Relaxed structures from a DFT study of Al(CH3CH(CH2)CH3)3Cl adsorbed on Al-terminated Al3Ti(110)

They can include metastable forms and reference structures, such as a clean host or a free molecule. Learned potentials proposed many of the starting structures, and made any amorphous part.

A slab (Al89C12ClH27Ti24), relaxed in rev-vdW-DF2 with the first 64 atoms held:
153
Lattice="13.8447 0 0 -3.1364 13.4847 0 0 0 27.5" pbc="T T F"
Al 2.4 0.843 6
Al 9.322 0.843 6
Al 0.277 2.528 6
Al 7.2 2.528 6
Al 5.077 4.214 6
Al 11.999 4.214 6
Al 2.954 5.9 6
Al 9.877 5.9 6
Al 0.832 7.585 6
Al 7.754 7.585 6
Al -1.291 9.271 6
Al 5.631 9.271 6
Al 3.509 10.956 6
Al 10.431 10.956 6
Al 1.386 12.642 6
Al 8.309 12.642 6
Al 0 0 7.355
Ti 6.922 0 7.355
Al 4.8 1.686 7.355
Ti 11.722 1.686 7.355
Ti 2.677 3.371 7.355
Al 9.599 3.371 7.355
Al 0.554 5.057 7.355
Ti 7.477 5.057 7.355
Ti -1.568 6.742 7.355
Al 5.354 6.742 7.355
Ti 3.232 8.428 7.355
Al 10.154 8.428 7.355
Al 1.109 10.114 7.355
Ti 8.031 10.114 7.355
Ti -1.014 11.799 7.355
Al 5.909 11.799 7.355
Al 2.4 0.843 8.71
Al 9.322 0.843 8.71
Al 0.277 2.528 8.71
Al 7.2 2.528 8.71
Al 5.077 4.214 8.71
Al 11.999 4.214 8.71
Al 2.954 5.9 8.71
Al 9.877 5.9 8.71
Al 0.832 7.585 8.71
Al 7.754 7.585 8.71
Al -1.291 9.271 8.71
Al 5.631 9.271 8.71
Al 3.509 10.956 8.71
Al 10.431 10.956 8.71
Al 1.386 12.642 8.71
Al 8.309 12.642 8.71
Ti 0 0 10.066
Al 6.922 0 10.066
Ti 4.8 1.686 10.066
Al 11.722 1.686 10.066
Al 2.677 3.371 10.066
Ti 9.599 3.371 10.066
Ti 0.554 5.057 10.066
Al 7.477 5.057 10.066
Al -1.568 6.742 10.066
Ti 5.354 6.742 10.066
Al 3.232 8.428 10.066
Ti 10.154 8.428 10.066
Ti 1.109 10.114 10.066
Al 8.031 10.114 10.066
Al -1.014 11.799 10.066
Ti 5.909 11.799 10.066
Al 2.398 0.841 11.414
Al 9.317 0.845 11.414
Al 0.276 2.526 11.419
Al 7.198 2.53 11.417
Al 5.079 4.214 11.417
Al 11.999 4.215 11.418
Al 2.957 5.896 11.415
Al 9.88 5.904 11.415
Al 0.839 7.581 11.382
Al 7.757 7.589 11.415
Al -1.285 9.269 11.423
Al 5.632 9.271 11.417
Al 3.506 10.954 11.416
Al 10.429 10.96 11.397
Al 1.382 12.639 11.411
Al 8.303 12.647 11.39
Ti 11.714 1.69 12.775
Ti 2.678 3.365 12.781
Ti 7.483 5.065 12.783
Ti -1.552 6.745 12.768
Ti 3.235 8.424 12.777
Ti 8.031 10.127 12.768
Ti -1.025 11.795 12.759
Ti 3.776 13.481 12.784
Al 4.796 1.684 12.979
Al 9.599 3.378 12.969
Al 0.554 5.039 12.96
Al 5.36 6.744 12.969
Al 10.183 8.457 13.004
Al 1.089 10.096 12.974
Al 5.896 11.799 12.967
Al 10.696 13.481 12.974
Al 0.851 7.553 14.011
Al 8.275 12.655 14.028
Al 2.393 0.83 14.06
Al 9.307 0.855 14.06
Al 0.275 2.526 14.073
Al 7.197 2.535 14.066
Al 5.082 4.214 14.066
Al 12.001 4.222 14.07
Al 2.966 5.889 14.062
Al 9.891 5.91 14.064
Al 7.76 7.598 14.062
Al 5.638 9.275 14.069
Al 3.504 10.953 14.067
Al 10.416 10.982 14.09
Al 1.365 12.629 14.059
Al -1.275 9.282 14.198
H 10.014 10.256 16.186
H 11.052 11.768 16.171
H 8.657 12.451 16.163
Cl -1.004 9.096 16.529
H 0.536 11.463 16.735
H 10.074 7.886 16.777
C 10.312 11.171 16.752
H 7.67 10.355 17.015
H -1.276 13.276 16.986
C 9.088 12.007 17.113
H 9.08 6.541 17.389
H 1.786 12.581 17.353
H 13.323 0.367 17.501
H 3.136 0.912 17.524
C 9.45 7.553 17.626
H 8.577 8.222 17.689
C 7.957 11.168 17.702
C 1.017 11.847 17.651
C 2.412 0.156 17.871
H 7.066 11.79 17.886
H 12.143 6.909 18.02
C 9.43 13.215 17.982
H 1.529 10.997 18.13
H 11.671 0.344 18.167
Al -2.306 10.322 18.154
H 1.69 0.659 18.533
H 11.107 5.572 18.572
C -0.017 12.485 18.582
H 8.258 10.714 18.658
C 11.448 6.592 18.812
C 10.26 7.552 18.927
H 9.83 12.896 18.959
C -1.003 11.451 19.159
C 10.699 8.967 19.357
H 0.545 12.929 19.427
H 9.597 7.143 19.715
H -0.422 10.709 19.743
H 12.012 6.546 19.757
H 9.81 9.5 19.754
H -1.631 11.957 19.922
H 11.371 8.873 20.232

A slab (Al89C12ClH27Ti24), relaxed in rev-vdW-DF2 with the first 64 atoms held:
153
Lattice="13.8447 0 0 -3.1364 13.4847 0 0 0 27.5" pbc="T T F"
Al 2.4 0.843 6
Al 9.322 0.843 6
Al 0.277 2.528 6
Al 7.2 2.528 6
Al 5.077 4.214 6
Al 11.999 4.214 6
Al 2.954 5.9 6
Al 9.877 5.9 6
Al 0.832 7.585 6
Al 7.754 7.585 6
Al -1.291 9.271 6
Al 5.631 9.271 6
Al 3.509 10.956 6
Al 10.431 10.956 6
Al 1.386 12.642 6
Al 8.309 12.642 6
Al 0 0 7.355
Ti 6.922 0 7.355
Al 4.8 1.686 7.355
Ti 11.722 1.686 7.355
Ti 2.677 3.371 7.355
Al 9.599 3.371 7.355
Al 0.554 5.057 7.355
Ti 7.477 5.057 7.355
Ti -1.568 6.742 7.355
Al 5.354 6.742 7.355
Ti 3.232 8.428 7.355
Al 10.154 8.428 7.355
Al 1.109 10.114 7.355
Ti 8.031 10.114 7.355
Ti -1.014 11.799 7.355
Al 5.909 11.799 7.355
Al 2.4 0.843 8.71
Al 9.322 0.843 8.71
Al 0.277 2.528 8.71
Al 7.2 2.528 8.71
Al 5.077 4.214 8.71
Al 11.999 4.214 8.71
Al 2.954 5.9 8.71
Al 9.877 5.9 8.71
Al 0.832 7.585 8.71
Al 7.754 7.585 8.71
Al -1.291 9.271 8.71
Al 5.631 9.271 8.71
Al 3.509 10.956 8.71
Al 10.431 10.956 8.71
Al 1.386 12.642 8.71
Al 8.309 12.642 8.71
Ti 0 0 10.066
Al 6.922 0 10.066
Ti 4.8 1.686 10.066
Al 11.722 1.686 10.066
Al 2.677 3.371 10.066
Ti 9.599 3.371 10.066
Ti 0.554 5.057 10.066
Al 7.477 5.057 10.066
Al -1.568 6.742 10.066
Ti 5.354 6.742 10.066
Al 3.232 8.428 10.066
Ti 10.154 8.428 10.066
Ti 1.109 10.114 10.066
Al 8.031 10.114 10.066
Al -1.014 11.799 10.066
Ti 5.909 11.799 10.066
Al 2.401 0.848 11.414
Al 9.327 0.84 11.415
Al 0.28 2.53 11.421
Al 7.206 2.521 11.381
Al 5.08 4.207 11.419
Al 12.002 4.215 11.418
Al 2.95 5.901 11.395
Al 9.876 5.899 11.415
Al 0.825 7.589 11.384
Al 7.751 7.581 11.415
Al -1.295 9.276 11.414
Al 5.628 9.267 11.42
Al 3.509 10.956 11.418
Al 10.429 10.957 11.417
Al 1.387 12.646 11.416
Al 8.309 12.64 11.417
Ti 11.729 1.686 12.782
Ti 2.681 3.383 12.76
Ti 7.48 5.04 12.765
Ti 12.269 6.75 12.774
Ti 3.218 8.426 12.765
Ti 8.025 10.106 12.784
Ti -1.013 11.811 12.783
Ti 3.792 13.481 12.777
Al 0.004 0.007 12.979
Al 4.813 1.707 12.972
Al 9.618 3.375 12.959
Al 0.557 5.071 12.973
Al 5.333 6.707 13.002
Al 10.146 8.427 12.972
Al 1.107 10.129 12.965
Al 5.907 11.79 12.971
Al 7.238 2.515 14.007
Al 0.808 7.619 14.017
Al 9.336 0.833 14.062
Al 2.409 0.869 14.065
Al 0.292 2.542 14.073
Al 12.003 4.218 14.072
Al 2.927 5.913 14.089
Al 9.871 5.895 14.065
Al 7.745 7.567 14.066
Al -1.307 9.285 14.058
Al 5.619 9.258 14.072
Al 3.506 10.947 14.071
Al 10.425 10.96 14.066
Al 1.388 12.648 14.067
Al 8.31 12.637 14.066
Al 5.074 4.195 14.185
H 2.407 5.111 16.102
H 3.574 6.544 16.13
H 1.158 7.361 16.116
Cl 5.308 3.929 16.516
C 2.765 5.999 16.673
H 5.518 7.258 17.047
H 2.247 0.774 17.06
H 0.135 5.331 17.145
C 1.621 6.927 17.056
H 7.986 7.287 17.146
H 3.775 1.69 17.201
H 1.767 3.2 17.181
H 2.896 8.678 17.301
H 7.39 5.632 17.439
C 2.841 1.431 17.721
C 0.478 6.186 17.749
C 7.407 6.654 17.843
C 2.1 8.144 17.845
H -0.381 6.855 17.911
H 6.645 9.295 17.88
H 1.272 8.847 18.021
H 0.132 1.603 18.14
C 2.043 2.675 18.122
Al 3.896 5.056 18.09
C 5.995 7.21 18.052
H 3.106 0.842 18.616
C 6.071 8.651 18.567
H 0.799 5.8 18.729
H 5.068 9.088 18.684
C 0.73 2.261 18.793
H 7.952 6.633 18.802
H 2.505 7.844 18.825
H 0.115 3.139 19.043
C 2.887 3.618 19.014
C 5.164 6.293 18.987
H 6.565 8.68 19.552
H 0.933 1.717 19.73
H 3.548 3.016 19.664
H 2.216 4.151 19.717
H 5.843 5.742 19.663
H 4.546 6.918 19.661

A slab (Al89C12ClH27Ti24), relaxed in rev-vdW-DF2 with the first 64 atoms held:
153
Lattice="13.8447 0 0 -3.1364 13.4847 0 0 0 27.5" pbc="T T F"
Al 2.4 0.843 6
Al 9.322 0.843 6
Al 0.277 2.528 6
Al 7.2 2.528 6
Al 5.077 4.214 6
Al 11.999 4.214 6
Al 2.954 5.9 6
Al 9.877 5.9 6
Al 0.832 7.585 6
Al 7.754 7.585 6
Al -1.291 9.271 6
Al 5.631 9.271 6
Al 3.509 10.956 6
Al 10.431 10.956 6
Al 1.386 12.642 6
Al 8.309 12.642 6
Al 0 0 7.355
Ti 6.922 0 7.355
Al 4.8 1.686 7.355
Ti 11.722 1.686 7.355
Ti 2.677 3.371 7.355
Al 9.599 3.371 7.355
Al 0.554 5.057 7.355
Ti 7.477 5.057 7.355
Ti -1.568 6.742 7.355
Al 5.354 6.742 7.355
Ti 3.232 8.428 7.355
Al 10.154 8.428 7.355
Al 1.109 10.114 7.355
Ti 8.031 10.114 7.355
Ti -1.014 11.799 7.355
Al 5.909 11.799 7.355
Al 2.4 0.843 8.71
Al 9.322 0.843 8.71
Al 0.277 2.528 8.71
Al 7.2 2.528 8.71
Al 5.077 4.214 8.71
Al 11.999 4.214 8.71
Al 2.954 5.9 8.71
Al 9.877 5.9 8.71
Al 0.832 7.585 8.71
Al 7.754 7.585 8.71
Al -1.291 9.271 8.71
Al 5.631 9.271 8.71
Al 3.509 10.956 8.71
Al 10.431 10.956 8.71
Al 1.386 12.642 8.71
Al 8.309 12.642 8.71
Ti 0 0 10.066
Al 6.922 0 10.066
Ti 4.8 1.686 10.066
Al 11.722 1.686 10.066
Al 2.677 3.371 10.066
Ti 9.599 3.371 10.066
Ti 0.554 5.057 10.066
Al 7.477 5.057 10.066
Al -1.568 6.742 10.066
Ti 5.354 6.742 10.066
Al 3.232 8.428 10.066
Ti 10.154 8.428 10.066
Ti 1.109 10.114 10.066
Al 8.031 10.114 10.066
Al -1.014 11.799 10.066
Ti 5.909 11.799 10.066
Al 2.399 0.84 11.413
Al 9.317 0.845 11.414
Al 0.277 2.526 11.418
Al 7.198 2.53 11.417
Al 5.079 4.214 11.417
Al 11.999 4.215 11.417
Al 2.957 5.895 11.415
Al 9.881 5.903 11.413
Al 0.839 7.581 11.382
Al 7.757 7.589 11.415
Al -1.285 9.269 11.427
Al 5.632 9.271 11.418
Al 3.506 10.954 11.416
Al 10.429 10.96 11.394
Al 1.382 12.639 11.411
Al 8.303 12.646 11.39
Ti 11.714 1.689 12.776
Ti 2.678 3.364 12.781
Ti 7.483 5.064 12.783
Ti -1.551 6.744 12.768
Ti 3.236 8.423 12.777
Ti 8.032 10.125 12.769
Ti -1.025 11.795 12.759
Ti 3.776 13.481 12.783
Al 4.797 1.683 12.98
Al 9.599 3.377 12.969
Al 0.555 5.038 12.959
Al 5.361 6.744 12.969
Al 10.184 8.455 13.006
Al 1.088 10.095 12.974
Al 5.896 11.798 12.965
Al 10.696 13.48 12.974
Al 0.852 7.551 14.01
Al 8.275 12.653 14.028
Al 2.393 0.829 14.059
Al 9.307 0.853 14.06
Al 0.275 2.525 14.072
Al 7.197 2.534 14.067
Al 5.083 4.214 14.066
Al 12.002 4.221 14.069
Al 2.967 5.888 14.062
Al 9.891 5.908 14.062
Al 7.76 7.597 14.061
Al 5.639 9.275 14.07
Al 3.504 10.952 14.066
Al 10.417 10.98 14.082
Al 1.365 12.628 14.058
Al -1.273 9.282 14.21
H 11.032 11.76 16.134
H 9.975 10.265 16.214
H 8.565 12.357 16.179
Cl -0.986 9.107 16.533
H 10.186 7.877 16.704
C 10.303 11.187 16.753
H 0.591 11.425 16.763
H -1.221 13.249 16.934
C 9.1 12.045 17.127
H 13.322 0.453 17.184
H 9.191 6.516 17.288
H 7.74 10.36 17.385
H 1.837 12.548 17.381
H 3.194 0.892 17.454
C 10.009 7.205 17.56
H 10.925 6.605 17.695
C 1.056 11.828 17.679
C 2.459 0.153 17.814
C 9.496 13.352 17.811
C 8.057 11.267 17.925
H 11.745 0.486 18.011
Al -2.298 10.361 18.144
H 7.164 11.884 18.11
H 1.549 10.986 18.191
H 1.731 0.683 18.447
H 8.784 8.605 18.617
C 0.007 12.498 18.571
C 9.67 7.981 18.837
H 9.999 13.155 18.771
H 8.462 10.955 18.901
C -1.001 11.489 19.155
C 10.82 8.902 19.283
H 0.555 12.962 19.416
H 11.691 8.266 19.549
H 8.418 6.371 19.648
H -0.442 10.756 19.771
C 9.271 7.002 19.948
H -1.64 12.024 19.889
H 10.115 6.337 20.194
H 10.533 9.383 20.241
H 8.991 7.539 20.867

A slab (Al89C12ClH27Ti24), relaxed in rev-vdW-DF2 with the first 64 atoms held:
153
Lattice="13.8447 0 0 -3.1364 13.4847 0 0 0 27.5" pbc="T T F"
Al 2.4 0.843 6
Al 9.322 0.843 6
Al 0.277 2.528 6
Al 7.2 2.528 6
Al 5.077 4.214 6
Al 11.999 4.214 6
Al 2.954 5.9 6
Al 9.877 5.9 6
Al 0.832 7.585 6
Al 7.754 7.585 6
Al -1.291 9.271 6
Al 5.631 9.271 6
Al 3.509 10.956 6
Al 10.431 10.956 6
Al 1.386 12.642 6
Al 8.309 12.642 6
Al 0 0 7.355
Ti 6.922 0 7.355
Al 4.8 1.686 7.355
Ti 11.722 1.686 7.355
Ti 2.677 3.371 7.355
Al 9.599 3.371 7.355
Al 0.554 5.057 7.355
Ti 7.477 5.057 7.355
Ti -1.568 6.742 7.355
Al 5.354 6.742 7.355
Ti 3.232 8.428 7.355
Al 10.154 8.428 7.355
Al 1.109 10.114 7.355
Ti 8.031 10.114 7.355
Ti -1.014 11.799 7.355
Al 5.909 11.799 7.355
Al 2.4 0.843 8.71
Al 9.322 0.843 8.71
Al 0.277 2.528 8.71
Al 7.2 2.528 8.71
Al 5.077 4.214 8.71
Al 11.999 4.214 8.71
Al 2.954 5.9 8.71
Al 9.877 5.9 8.71
Al 0.832 7.585 8.71
Al 7.754 7.585 8.71
Al -1.291 9.271 8.71
Al 5.631 9.271 8.71
Al 3.509 10.956 8.71
Al 10.431 10.956 8.71
Al 1.386 12.642 8.71
Al 8.309 12.642 8.71
Ti 0 0 10.066
Al 6.922 0 10.066
Ti 4.8 1.686 10.066
Al 11.722 1.686 10.066
Al 2.677 3.371 10.066
Ti 9.599 3.371 10.066
Ti 0.554 5.057 10.066
Al 7.477 5.057 10.066
Al -1.568 6.742 10.066
Ti 5.354 6.742 10.066
Al 3.232 8.428 10.066
Ti 10.154 8.428 10.066
Ti 1.109 10.114 10.066
Al 8.031 10.114 10.066
Al -1.014 11.799 10.066
Ti 5.909 11.799 10.066
Al 2.402 0.847 11.415
Al 9.329 0.838 11.383
Al 0.277 2.528 11.417
Al 7.206 2.527 11.425
Al 5.075 4.218 11.395
Al 11.996 4.212 11.414
Al 2.949 5.905 11.386
Al 9.872 5.898 11.409
Al 0.825 7.587 11.413
Al 7.752 7.583 11.418
Al -1.293 9.272 11.417
Al 5.63 9.268 11.417
Al 3.509 10.957 11.417
Al 10.432 10.956 11.417
Al 1.389 12.646 11.414
Al 8.311 12.638 11.415
Ti 6.939 0.002 12.769
Ti 11.725 1.68 12.777
Ti 2.676 3.384 12.768
Ti 7.465 5.051 12.759
Ti 12.265 6.738 12.782
Ti 3.222 8.432 12.773
Ti 8.031 10.106 12.782
Ti -1.009 11.806 12.783
Al 0.005 0.002 12.969
Al 4.829 1.713 13.007
Al 9.579 3.352 12.975
Al 0.54 5.055 12.964
Al 5.339 6.736 12.971
Al 10.148 8.424 12.98
Al 1.107 10.12 12.969
Al 5.908 11.781 12.959
Al 9.34 0.809 14.011
Al 2.917 5.914 14.021
Al 2.405 0.855 14.062
Al 0.284 2.532 14.07
Al 5.055 4.236 14.086
Al 11.995 4.21 14.062
Al 9.854 5.885 14.056
Al 0.814 7.597 14.058
Al 7.743 7.568 14.069
Al -1.296 9.275 14.066
Al 5.627 9.267 14.07
Al 3.51 10.963 14.069
Al 10.435 10.955 14.066
Al 8.319 12.631 14.062
Al 1.399 12.65 14.063
Al 7.217 2.54 14.204
H 5.723 4.915 16.064
H 3.266 5.705 16.144
H 4.526 3.527 16.235
Cl 7.514 2.396 16.54
H 4.858 1.151 16.745
C 4.944 4.443 16.712
H 10.11 5.962 16.823
H 7.627 5.954 16.912
H 5.156 7.18 16.873
H 9.503 4.307 17.131
C 3.853 5.44 17.077
H 0.613 13.367 17.329
C 9.569 5.324 17.547
C 4.597 0.527 17.615
H 2.365 3.936 17.607
C 4.423 6.764 17.584
H 8.86 7.976 17.637
H 3.623 7.508 17.72
H 2.328 13.36 17.817
C 8.19 5.902 17.871
C 2.816 4.848 18.029
Al 6.185 3.645 18.121
H 2.008 5.569 18.226
C 8.333 7.343 18.373
H 10.19 5.278 18.458
H 3.417 2.041 18.565
H 4.93 6.627 18.551
H 7.35 7.798 18.568
C 4.253 1.371 18.847
C 7.431 4.998 18.87
H 3.276 4.582 18.995
C 5.44 2.239 19.307
H 8.908 7.368 19.313
H 6.792 5.628 19.521
H 6.276 1.569 19.595
H 8.153 4.528 19.564
H -0.264 13.357 19.66
C 3.747 0.464 19.975
H 5.16 2.751 20.25
H 1.402 13.246 20.284
H 3.461 1.053 20.859
